Relaxed structures from a DFT study of an O vacancy holding one H in amorphous InGaZnO4 of low density (4.75 g/cm³)

They can include metastable forms and reference structures, such as a clean host or a free molecule. Learned potentials proposed many of the starting structures, and made any amorphous part.

A periodic cell (Ga24HIn24O95Zn24, charge +1), relaxed in r2SCAN:
168
Lattice="13.9776 0 0 0 13.9776 0 0 0 13.9776" pbc="T T T"
In 5.866 4.069 0.013
O 2.118 1.394 0.187
In 0.576 4.396 0.21
O 13.241 10.246 0.223
Zn 3.942 0.593 0.317
O 12.791 3.077 0.284
O 10.516 12.636 0.28
O 13.217 0.365 0.361
O 2.345 5.731 0.502
O 10.692 5.355 0.735
Ga 8.861 5.555 0.957
O 8.774 7.396 1.002
Ga 10.657 7.713 1
O 10.218 9.575 0.966
O 7.537 11.485 1.07
In 11.616 11.04 1.195
In 8.261 9.451 1.308
In 5.223 7.449 1.362
Zn 10.852 3.606 1.518
O 6.25 9.201 1.524
Ga 12.874 1.727 1.626
O 3.357 8.32 1.66
In 0.822 12.132 1.657
Ga 2.037 7.013 1.75
O 0.301 7.658 1.877
O 4.214 11.443 1.852
O 4.686 0.703 2.003
O 5.772 3.638 2.048
Ga 5.973 11.03 1.998
Zn 1.86 1.344 2.233
O 0.307 4.682 2.236
O 1.387 10.244 2.228
O 12.852 12.388 2.305
O 2.891 2.972 2.513
Ga 3.159 10.015 2.477
O 2.057 13.469 2.498
O 11.389 7.222 2.612
O 8.637 4.863 2.67
Ga 4.653 2.375 2.82
O 11.538 2.382 2.771
O 0.141 1.794 2.903
Zn 3.856 13.178 3.006
In 13.151 6.185 3.13
O 5.526 6.417 3.13
O 12.022 9.97 3.16
Ga 1.808 4.197 3.323
Zn 6.785 4.715 3.284
O 2.343 6.1 3.339
Zn 0.085 9.272 3.33
H 8.684 9.814 3.385
O 6.191 11.009 3.846
Ga 12.617 11.585 3.945
Ga 3.989 6.035 4.177
O 3.542 9.858 4.241
In 9.966 5.066 4.276
O 12.061 4.907 4.432
In 11.272 8.418 4.365
In 13.017 2.671 4.534
O 5.116 2.156 4.55
Ga 7.671 10.259 4.582
O 13.33 7.722 4.672
O 0.09 10.836 4.708
O 11.253 12.455 4.736
O 0.814 3.806 4.808
O 3.528 4.442 4.936
O 4.115 13.09 4.878
O 9.911 6.97 5.053
Zn 6.281 7.125 5.079
O 6.598 5.152 5.192
In 4.639 11.203 5.383
O 7.285 8.694 5.522
O 9.11 3.716 5.573
O 4.425 7.103 5.567
Zn 3.287 8.559 5.62
O 8.282 11.632 5.642
Zn 4.919 0.619 5.7
Zn 5.163 3.693 5.652
Zn 11.835 13.906 5.674
O 13.288 1.011 5.869
Zn 10.158 11.422 5.875
O 10.439 9.49 6.005
Zn 1.981 4.475 6.121
O 6.815 0.508 6.189
O 11.855 3.135 6.407
Zn 12.306 4.977 6.473
Zn 0.416 10.454 6.463
In 8.945 8.021 6.566
O 1.641 8.681 6.578
Zn 9.995 2.432 6.656
Ga 7.346 12.817 6.707
In 13.939 7.5 6.751
In 7.67 4.443 6.9
O 0.264 5.483 6.992
O 4.024 9.822 7.043
O 5.869 11.782 7.041
O 10.655 0.645 7.144
O 5.87 3.505 7.498
O 13.096 9.212 7.515
O 8.422 6.219 7.579
O 4.49 1.278 7.662
O 10.625 11.77 7.716
In 12.577 1.693 7.838
O 2.619 4.421 7.921
O 1.379 11.073 7.98
In 6.788 1.445 8.061
O 11.653 5.889 8.064
Ga 2.526 9.537 8.133
O 8.505 2.802 8.187
Zn 3.995 3.17 8.237
In 11.192 9.803 8.2
Ga 9.915 13.352 8.348
O 8.1 13.489 8.265
Zn 4.883 11.05 8.379
O 9.862 8.224 8.498
Ga 0.911 4.527 8.554
Ga 9.94 6.356 8.642
O 0.245 2.804 8.673
O 13.406 0.121 9.024
O 11.27 2.783 9.246
Ga 4.13 0.74 9.407
O 1.519 8.629 9.396
Zn 0.02 9.884 9.406
O 2.654 13.635 9.354
Ga 2.125 11.917 9.494
O 3.536 10.714 9.579
In 1.121 1.164 9.681
Ga 9.523 3.254 9.69
In 12.081 4.614 9.831
O 12.251 10.54 9.821
O 5.902 0.813 9.941
O 0.045 5.396 9.902
O 3.132 2.24 9.971
O 9.854 5.084 9.959
O 10.531 13.473 10.046
In 12.477 12.605 10.148
O 0.678 11.605 10.54
Zn 1.994 8.132 11.147
O 8.878 2.428 11.204
Zn 9.624 0.517 11.393
Zn 0.952 5.535 11.569
O 2.708 6.466 11.618
O 1.14 1.027 11.707
O 11.8 4.25 11.881
In 6.374 0.783 11.977
In 2.852 2.359 12.172
O 12.661 12.447 12.212
O 11.353 1.014 12.256
O 1.416 3.855 12.414
O 0.901 9.058 12.381
O 8.122 13.722 12.435
O 4.361 0.732 12.476
In 0.266 11.058 12.517
O 4.179 3.897 12.797
Ga 11.584 2.722 12.851
Ga 8.52 3.075 12.947
Ga 3.496 5.613 13.027
Zn 11.816 5.749 13.079
O 13.799 6.103 13.143
O 6.852 2.36 13.204
Ga 0.882 0.283 13.329
Ga 11.807 13.585 13.335
O 11.631 7.644 13.453
O 7.888 4.727 13.637
O 1.315 12.493 13.632
O 5.152 6.147 13.804
In 13.635 8.174 13.803
O 10.024 2.745 13.906
Zn 8.592 12.686 13.952

A periodic cell (Ga24HIn24O95Zn24, charge +1), relaxed in HSE06:
168
Lattice="13.9776 0 0 0 13.9776 0 0 0 13.9776" pbc="T T T"
In 5.865 4.077 0.005
O 2.131 1.371 0.187
In 0.554 4.426 0.201
O 13.207 10.221 0.182
Zn 3.945 0.568 0.316
O 12.786 3.088 0.273
O 10.529 12.625 0.269
O 13.218 0.383 0.36
O 2.326 5.754 0.484
O 10.691 5.337 0.743
Ga 8.872 5.562 0.961
O 8.785 7.4 0.997
Ga 10.658 7.737 0.995
O 10.206 9.589 0.97
O 7.529 11.469 1.064
In 11.624 11.03 1.179
In 8.255 9.445 1.302
In 5.209 7.448 1.359
Zn 10.809 3.575 1.526
O 6.25 9.187 1.496
Ga 12.88 1.751 1.618
O 3.356 8.315 1.69
In 0.844 12.152 1.684
Ga 2.029 7.012 1.753
O 0.297 7.658 1.863
O 4.216 11.431 1.855
O 4.692 0.705 2.003
O 5.781 3.63 2.03
Ga 5.97 11.009 1.991
Zn 1.868 1.352 2.234
O 0.303 4.713 2.222
O 1.387 10.259 2.221
O 12.866 12.359 2.291
O 2.9 2.979 2.528
Ga 3.153 10.017 2.487
O 2.066 13.479 2.525
O 11.398 7.244 2.597
O 8.659 4.861 2.675
Ga 4.663 2.377 2.815
O 11.546 2.369 2.773
O 0.151 1.835 2.885
Zn 3.871 13.183 3.016
In 13.129 6.186 3.124
O 5.527 6.405 3.109
O 12.017 9.968 3.154
Ga 1.792 4.198 3.307
Zn 6.794 4.714 3.269
O 2.356 6.083 3.324
Zn 0.068 9.281 3.303
H 8.672 9.805 3.373
O 6.174 10.975 3.84
Ga 12.611 11.58 3.937
Ga 3.998 6.026 4.162
In 9.954 5.073 4.301
O 3.518 9.89 4.256
O 12.039 4.919 4.425
In 11.275 8.417 4.356
O 5.128 2.163 4.543
In 13.033 2.654 4.537
Ga 7.662 10.257 4.581
O 13.319 7.71 4.669
O 0.073 10.829 4.711
O 11.259 12.447 4.735
O 0.808 3.818 4.798
O 3.543 4.453 4.949
O 4.129 13.086 4.889
O 9.909 6.982 5.039
Zn 6.283 7.122 5.089
O 6.613 5.15 5.187
In 4.641 11.207 5.39
O 4.424 7.114 5.534
O 7.306 8.688 5.522
Zn 5.176 3.698 5.649
O 9.125 3.744 5.617
Zn 3.296 8.572 5.624
O 8.277 11.648 5.609
Zn 4.915 0.633 5.703
Zn 11.795 13.911 5.681
O 13.275 0.996 5.856
Zn 10.148 11.411 5.863
O 10.452 9.481 5.993
Zn 1.988 4.476 6.112
O 6.802 0.502 6.215
O 11.881 3.121 6.397
Zn 12.303 4.97 6.475
Zn 0.434 10.454 6.464
In 8.962 8.025 6.559
O 1.65 8.681 6.588
Zn 10.014 2.455 6.704
In 13.953 7.511 6.728
Ga 7.347 12.81 6.708
In 7.663 4.457 6.913
O 0.247 5.501 6.997
O 5.889 11.749 7.034
O 4.031 9.814 7.056
O 10.663 0.643 7.169
O 5.873 3.518 7.504
O 13.101 9.2 7.515
O 8.414 6.234 7.575
O 4.489 1.299 7.679
O 10.595 11.749 7.711
In 12.596 1.681 7.83
O 2.599 4.417 7.92
O 1.397 11.073 7.991
In 6.778 1.449 8.066
O 11.62 5.87 8.072
Ga 2.538 9.537 8.145
O 8.483 2.807 8.201
In 11.203 9.804 8.194
Zn 3.998 3.194 8.271
O 8.105 13.481 8.258
Zn 4.931 10.999 8.391
Ga 9.913 13.334 8.357
Ga 0.889 4.508 8.537
O 9.869 8.233 8.485
O 0.271 2.766 8.643
Ga 9.922 6.365 8.65
O 13.4 0.124 9.049
O 11.252 2.809 9.204
Ga 4.127 0.749 9.413
O 1.543 8.64 9.412
Zn 0.038 9.898 9.399
O 2.656 13.636 9.371
Ga 2.147 11.91 9.51
O 3.561 10.719 9.587
In 1.122 1.153 9.694
Ga 9.511 3.264 9.692
In 12.047 4.623 9.832
O 12.262 10.56 9.797
O 5.902 0.813 9.941
O 0.024 5.339 9.902
O 3.136 2.239 9.992
O 9.823 5.094 9.964
O 10.528 13.454 10.053
In 12.473 12.607 10.161
O 0.706 11.586 10.559
O 8.894 2.436 11.207
Zn 2.028 8.154 11.166
Zn 9.619 0.51 11.399
Zn 0.955 5.515 11.555
O 2.704 6.459 11.612
O 1.149 1.034 11.715
O 11.766 4.244 11.871
In 6.37 0.784 11.974
In 2.856 2.358 12.185
O 12.693 12.466 12.212
O 11.34 1.013 12.275
O 1.432 3.856 12.444
O 0.925 9.061 12.408
O 8.102 13.721 12.438
O 4.373 0.732 12.479
In 0.281 11.056 12.531
O 4.178 3.898 12.804
Ga 11.567 2.724 12.855
Ga 8.511 3.089 12.938
Ga 3.486 5.608 13.024
Zn 11.794 5.743 13.081
O 13.781 6.103 13.119
O 6.841 2.384 13.163
Ga 0.882 0.282 13.331
Ga 11.819 13.586 13.339
O 11.627 7.642 13.453
O 7.885 4.731 13.653
O 1.3 12.493 13.656
O 5.136 6.149 13.809
In 13.63 8.165 13.783
O 10.004 2.739 13.903
Zn 8.596 12.68 13.952

A periodic cell (Ga24HIn24O95Zn24, net moment 1 μB), relaxed in r2SCAN:
168
Lattice="13.9776 0 0 0 13.9776 0 0 0 13.9776" pbc="T T T"
O 2.143 1.376 0.16
In 0.534 4.406 0.195
In 8.111 9.469 0.176
O 13.189 10.277 0.226
O 10.515 12.688 0.233
O 13.247 0.33 0.342
Zn 3.99 0.609 0.271
O 12.805 3.034 0.274
O 2.305 5.73 0.494
O 10.722 5.209 0.79
O 8.752 7.374 0.816
Ga 8.91 5.561 0.908
O 7.471 11.541 0.865
Ga 10.527 7.899 1.091
O 10.009 9.69 1.091
In 11.523 11.053 1.185
In 5.28 7.479 1.35
O 6.369 9.172 1.369
Zn 10.8 3.474 1.548
Ga 12.908 1.686 1.611
In 0.79 12.103 1.63
O 3.373 8.3 1.662
Ga 2.034 7.015 1.751
O 0.286 7.66 1.878
Ga 6.094 10.941 1.941
O 4.305 11.387 1.85
O 4.665 0.72 1.979
O 5.766 3.646 2.028
Zn 1.896 1.307 2.212
O 0.26 4.7 2.222
O 1.409 10.232 2.219
O 12.822 12.379 2.29
O 2.875 2.975 2.5
Ga 3.192 10.013 2.456
O 2.069 13.424 2.456
O 8.616 4.913 2.644
O 11.261 7.219 2.644
O 11.551 2.27 2.773
Ga 4.642 2.389 2.8
O 0.183 1.816 2.876
Zn 3.891 13.117 2.926
In 13.072 6.204 3.088
O 5.512 6.426 3.121
O 12.029 9.946 3.134
Ga 1.762 4.19 3.288
Zn 6.772 4.752 3.251
O 2.329 6.082 3.33
Zn 0.08 9.269 3.316
H 9.018 9.848 3.601
O 6.299 10.917 3.795
Ga 12.598 11.568 3.924
In 9.946 5.127 4.236
Ga 3.979 6.03 4.163
O 3.573 9.859 4.226
O 12.037 4.894 4.398
In 11.216 8.457 4.377
O 5.121 2.159 4.526
In 13.014 2.663 4.512
Ga 7.817 10.224 4.523
O 13.291 7.726 4.649
O 0.076 10.831 4.695
O 11.248 12.437 4.739
O 0.805 3.8 4.796
O 4.203 13.053 4.798
O 3.536 4.44 4.94
Zn 6.271 7.149 5.066
O 6.597 5.165 5.175
O 9.953 6.964 5.155
In 4.757 11.168 5.316
O 9.119 3.751 5.546
O 7.28 8.701 5.533
Zn 4.939 0.599 5.646
Zn 5.177 3.695 5.629
O 4.412 7.101 5.553
Zn 3.296 8.575 5.606
O 8.271 11.614 5.693
Zn 11.834 13.899 5.657
O 13.283 1.01 5.851
Zn 10.145 11.429 5.898
Zn 1.976 4.482 6.097
O 10.46 9.499 6.073
O 6.829 0.521 6.171
O 11.859 3.14 6.39
Zn 0.427 10.454 6.447
Zn 12.271 4.991 6.451
Zn 9.993 2.452 6.616
In 8.917 8.044 6.602
O 1.645 8.68 6.562
In 13.933 7.506 6.705
Ga 7.35 12.828 6.707
In 7.675 4.466 6.876
O 0.244 5.489 6.972
O 4.044 9.811 7.038
O 5.839 11.838 7.033
O 10.649 0.664 7.116
O 5.875 3.513 7.483
O 13.115 9.208 7.519
O 4.472 1.292 7.615
O 8.392 6.232 7.611
O 10.672 11.797 7.726
In 12.568 1.705 7.824
O 2.602 4.434 7.904
In 6.785 1.47 8.029
O 1.389 11.068 7.964
O 11.638 5.88 8.067
Ga 2.54 9.532 8.121
O 8.513 2.82 8.16
Zn 3.981 3.178 8.193
In 11.201 9.799 8.195
Ga 9.917 13.371 8.327
O 8.103 13.51 8.262
Zn 4.865 11.072 8.352
Ga 0.889 4.536 8.532
O 9.855 8.229 8.529
O 0.245 2.804 8.649
Ga 9.931 6.361 8.644
O 13.41 0.123 8.991
O 11.274 2.799 9.248
O 2.65 13.638 9.323
Ga 4.12 0.753 9.362
O 1.54 8.634 9.397
Zn 0.03 9.876 9.387
Ga 2.125 11.919 9.479
O 3.539 10.724 9.572
In 1.118 1.168 9.66
Ga 9.52 3.267 9.67
O 12.258 10.525 9.823
O 5.891 0.834 9.893
O 3.122 2.247 9.944
In 12.065 4.633 9.861
O 0.038 5.394 9.898
O 9.843 5.093 9.965
O 10.55 13.498 10.016
In 12.476 12.6 10.103
O 0.677 11.604 10.521
O 8.874 2.441 11.179
Zn 1.973 8.139 11.159
Zn 9.658 0.552 11.358
Zn 0.931 5.549 11.573
O 2.691 6.476 11.634
O 1.148 1.019 11.687
In 6.379 0.787 11.926
O 11.772 4.289 11.916
O 11.405 1.039 12.202
In 2.841 2.368 12.153
O 12.648 12.45 12.167
O 4.364 0.734 12.426
O 1.393 3.859 12.406
O 0.846 9.052 12.376
O 8.143 13.766 12.357
In 0.225 11.055 12.496
O 4.165 3.9 12.791
Ga 11.58 2.735 12.851
Ga 8.515 3.039 12.94
Ga 3.481 5.614 13.042
O 13.755 6.125 13.135
O 6.832 2.35 13.182
Zn 11.771 5.769 13.182
Ga 0.912 0.26 13.308
Ga 11.822 13.605 13.294
O 7.91 4.689 13.621
O 11.579 7.667 13.596
O 1.312 12.463 13.605
O 5.136 6.139 13.814
In 13.588 8.194 13.827
O 10.009 2.643 13.896
Zn 8.591 12.733 13.888
In 5.875 4.078 13.97

A periodic cell (Ga24HIn24O95Zn24, net moment 1 μB), relaxed in HSE06:
168
Lattice="13.9776 0 0 0 13.9776 0 0 0 13.9776" pbc="T T T"
O 2.149 1.357 0.163
In 0.516 4.436 0.188
In 8.106 9.462 0.164
O 13.155 10.249 0.185
O 10.526 12.674 0.225
O 13.243 0.355 0.344
Zn 3.981 0.581 0.272
O 12.803 3.049 0.26
O 2.29 5.753 0.478
O 10.717 5.197 0.787
O 8.759 7.371 0.815
Ga 8.916 5.563 0.913
O 7.464 11.527 0.858
Ga 10.528 7.906 1.071
O 10.006 9.691 1.067
In 11.528 11.038 1.166
In 5.266 7.476 1.345
O 6.354 9.16 1.334
Ga 12.909 1.72 1.603
Zn 10.75 3.454 1.554
O 3.373 8.296 1.696
In 0.815 12.124 1.66
Ga 2.027 7.016 1.753
O 0.283 7.662 1.865
Ga 6.093 10.921 1.931
O 4.309 11.379 1.858
O 4.671 0.721 1.977
O 5.775 3.637 2.011
Zn 1.9 1.316 2.217
O 0.258 4.73 2.211
O 1.413 10.248 2.215
O 12.837 12.347 2.269
O 2.884 2.981 2.519
Ga 3.191 10.015 2.47
O 2.079 13.436 2.486
O 8.644 4.893 2.65
O 11.281 7.244 2.619
O 11.56 2.275 2.775
Ga 4.653 2.389 2.796
O 0.187 1.851 2.862
Zn 3.908 13.122 2.938
In 13.055 6.207 3.083
O 5.518 6.412 3.099
O 12.019 9.948 3.128
Zn 6.785 4.745 3.239
Ga 1.748 4.192 3.274
O 2.343 6.066 3.315
Zn 0.062 9.28 3.289
H 9.018 9.848 3.602
O 6.289 10.883 3.786
Ga 12.592 11.566 3.912
Ga 3.991 6.021 4.145
O 3.553 9.895 4.245
In 9.935 5.122 4.264
O 12.017 4.911 4.395
In 11.213 8.455 4.358
O 5.133 2.165 4.519
In 13.03 2.647 4.518
Ga 7.813 10.224 4.526
O 13.277 7.717 4.646
O 0.059 10.826 4.695
O 11.256 12.434 4.735
O 0.8 3.811 4.787
O 4.22 13.05 4.811
O 3.553 4.453 4.954
O 9.934 6.979 5.12
Zn 6.278 7.146 5.069
O 6.614 5.162 5.171
In 4.766 11.174 5.318
O 4.416 7.114 5.514
O 7.301 8.696 5.538
Zn 5.191 3.699 5.627
O 9.128 3.77 5.589
Zn 3.306 8.587 5.613
Zn 4.936 0.614 5.65
O 8.267 11.64 5.66
Zn 11.796 13.905 5.669
O 13.272 0.996 5.841
Zn 10.138 11.417 5.877
Zn 1.986 4.482 6.088
O 10.473 9.488 6.059
O 6.816 0.518 6.202
O 11.881 3.127 6.38
Zn 0.446 10.456 6.444
Zn 12.275 4.983 6.455
In 8.936 8.044 6.591
O 1.651 8.681 6.57
Zn 10.009 2.47 6.664
In 13.944 7.519 6.682
Ga 7.35 12.823 6.712
In 7.668 4.477 6.891
O 0.23 5.508 6.977
O 5.86 11.801 7.028
O 10.657 0.661 7.143
O 4.051 9.793 7.057
O 5.878 3.525 7.49
O 13.119 9.199 7.517
O 4.467 1.314 7.635
O 8.392 6.243 7.604
O 10.637 11.776 7.714
In 12.587 1.695 7.816
O 2.584 4.431 7.905
In 6.773 1.476 8.039
O 1.405 11.069 7.974
O 11.609 5.861 8.075
Ga 2.549 9.532 8.133
O 8.492 2.825 8.176
Zn 3.982 3.2 8.23
In 11.21 9.802 8.184
Ga 9.916 13.352 8.337
O 8.107 13.503 8.26
Zn 4.91 11.018 8.364
Ga 0.871 4.52 8.518
O 9.865 8.238 8.514
O 0.267 2.773 8.624
Ga 9.917 6.371 8.653
O 13.403 0.128 9.018
O 11.259 2.822 9.209
O 2.648 13.641 9.341
Ga 4.114 0.761 9.371
O 1.56 8.644 9.412
Zn 0.044 9.891 9.379
Ga 2.144 11.914 9.495
O 3.562 10.732 9.582
In 1.117 1.159 9.675
Ga 9.51 3.277 9.674
O 12.266 10.549 9.794
O 5.888 0.834 9.897
In 12.036 4.638 9.86
O 0.018 5.341 9.898
O 3.123 2.247 9.966
O 9.817 5.102 9.97
O 10.547 13.476 10.025
In 12.474 12.604 10.122
O 0.703 11.585 10.541
O 8.892 2.447 11.184
Zn 2.005 8.162 11.178
Zn 9.65 0.542 11.365
Zn 0.936 5.53 11.56
O 2.688 6.471 11.628
O 1.153 1.028 11.696
In 6.371 0.786 11.925
O 11.743 4.278 11.903
O 11.389 1.036 12.225
In 2.845 2.366 12.167
O 12.683 12.47 12.172
O 4.372 0.732 12.431
O 1.412 3.862 12.436
O 0.871 9.057 12.405
O 8.122 13.765 12.362
In 0.24 11.052 12.513
O 4.165 3.898 12.797
Ga 11.564 2.736 12.857
Ga 8.506 3.051 12.931
Ga 3.472 5.608 13.037
O 6.821 2.372 13.142
O 13.74 6.123 13.113
Zn 11.751 5.763 13.171
Ga 0.903 0.263 13.312
Ga 11.831 13.604 13.302
O 7.904 4.689 13.637
O 11.577 7.662 13.58
O 1.295 12.468 13.632
O 5.121 6.138 13.818
In 13.581 8.183 13.807
O 9.989 2.641 13.894
Zn 8.592 12.726 13.89
In 5.872 4.083 13.962

A periodic cell (Ga24HIn24O95Zn24, charge -1), relaxed in r2SCAN:
168
Lattice="13.9776 0 0 0 13.9776 0 0 0 13.9776" pbc="T T T"
O 2.163 1.362 0.16
In 0.511 4.418 0.185
O 13.167 10.284 0.225
O 10.523 12.719 0.231
Zn 4.022 0.599 0.268
O 12.826 3.011 0.264
O 13.266 0.319 0.352
O 2.28 5.741 0.48
O 10.743 5.123 0.816
Ga 8.941 5.534 0.925
O 8.688 7.314 0.878
O 7.388 11.744 0.92
Ga 10.403 7.963 1.098
O 9.931 9.741 1.094
In 11.48 11.046 1.179
In 5.382 7.538 1.328
O 6.395 9.256 1.301
Ga 12.918 1.687 1.61
Zn 10.711 3.394 1.593
In 0.777 12.088 1.632
Ga 2.05 7.029 1.745
O 3.415 8.287 1.696
O 0.288 7.656 1.871
Ga 6.098 10.981 1.937
O 4.284 11.396 1.885
O 4.627 0.72 1.998
O 5.77 3.633 2.026
Zn 1.908 1.303 2.207
O 0.238 4.707 2.214
O 1.406 10.213 2.204
O 12.808 12.366 2.287
O 2.872 2.986 2.501
Ga 3.195 10.004 2.468
O 2.03 13.42 2.482
O 8.661 4.786 2.643
O 11.211 7.224 2.631
O 11.555 2.222 2.788
Ga 4.635 2.394 2.806
O 0.2 1.851 2.868
Zn 3.858 13.103 2.937
In 13.027 6.213 3.044
O 5.557 6.42 3.092
O 12.032 9.933 3.139
Zn 6.8 4.735 3.236
Ga 1.738 4.195 3.268
O 2.341 6.068 3.311
Zn 0.073 9.264 3.306
H 9.026 9.858 3.629
O 6.269 10.885 3.815
Ga 12.592 11.556 3.919
Ga 4.005 6.028 4.116
In 9.955 5.119 4.237
O 3.501 9.899 4.26
O 12.046 4.889 4.395
In 11.197 8.45 4.365
O 5.126 2.163 4.529
In 13.026 2.666 4.512
Ga 7.804 10.22 4.518
O 13.279 7.719 4.636
O 0.077 10.831 4.695
O 11.249 12.431 4.745
O 0.823 3.799 4.799
O 4.188 13.061 4.812
O 3.57 4.461 4.946
Zn 6.295 7.143 5.023
O 6.629 5.16 5.164
O 9.955 6.948 5.173
In 4.746 11.173 5.322
O 4.432 7.114 5.5
O 7.285 8.692 5.537
Zn 4.936 0.605 5.646
Zn 5.2 3.705 5.625
O 9.14 3.749 5.565
Zn 3.304 8.569 5.608
Zn 11.845 13.895 5.65
O 8.259 11.611 5.699
O 13.293 1.006 5.847
Zn 10.134 11.42 5.89
Zn 2.002 4.505 6.083
O 10.462 9.493 6.075
O 6.826 0.522 6.176
O 11.878 3.14 6.393
Zn 12.279 4.994 6.448
Zn 0.446 10.45 6.44
Zn 10.011 2.451 6.63
In 8.918 8.042 6.608
O 1.653 8.666 6.572
In 13.927 7.506 6.68
Ga 7.345 12.827 6.712
In 7.69 4.468 6.88
O 0.254 5.491 6.967
O 5.825 11.85 7.044
O 10.664 0.662 7.115
O 4.058 9.788 7.059
O 5.888 3.516 7.484
O 13.124 9.208 7.518
O 4.468 1.302 7.616
O 8.394 6.234 7.627
O 10.666 11.791 7.719
In 12.584 1.703 7.822
O 2.611 4.443 7.901
In 6.792 1.474 8.033
O 1.404 11.061 7.964
O 11.648 5.876 8.07
Ga 2.548 9.518 8.131
O 8.522 2.818 8.169
Zn 3.983 3.18 8.184
In 11.209 9.8 8.189
Ga 9.925 13.369 8.322
O 8.111 13.513 8.259
Zn 4.872 11.06 8.365
Ga 0.894 4.537 8.523
O 9.868 8.229 8.53
O 0.263 2.8 8.642
Ga 9.943 6.362 8.646
O 13.429 0.122 8.987
O 11.287 2.804 9.243
O 2.658 13.635 9.322
Ga 4.124 0.757 9.363
O 1.546 8.633 9.413
Zn 0.036 9.873 9.387
Ga 2.134 11.914 9.483
O 3.545 10.72 9.586
In 1.131 1.17 9.668
Ga 9.533 3.269 9.677
O 12.267 10.531 9.814
O 5.895 0.831 9.889
In 12.07 4.636 9.88
O 0.047 5.385 9.9
O 3.127 2.248 9.951
O 9.852 5.095 9.968
O 10.572 13.509 10.003
In 12.49 12.604 10.105
O 0.687 11.598 10.524
O 8.892 2.443 11.183
Zn 1.963 8.139 11.182
Zn 9.684 0.553 11.358
Zn 0.938 5.554 11.579
O 2.698 6.478 11.641
O 1.162 1.009 11.692
In 6.387 0.76 11.926
O 11.753 4.291 11.932
O 11.438 1.046 12.188
In 2.845 2.371 12.167
O 12.666 12.463 12.164
O 8.167 13.781 12.335
O 4.37 0.724 12.421
O 1.383 3.855 12.403
O 0.814 9.04 12.382
In 0.219 11.049 12.502
O 4.164 3.907 12.801
Ga 11.576 2.735 12.87
Ga 8.512 3.008 12.948
Ga 3.49 5.626 13.061
O 13.729 6.132 13.121
O 6.816 2.342 13.17
Zn 11.741 5.766 13.221
Ga 0.925 0.249 13.315
Ga 11.834 13.614 13.296
O 7.932 4.654 13.636
O 1.321 12.45 13.609
O 11.531 7.653 13.651
O 5.134 6.139 13.843
In 13.538 8.196 13.84
In 8.054 9.649 13.831
O 10 2.574 13.906
Zn 8.591 12.753 13.894
In 5.886 4.086 13.971
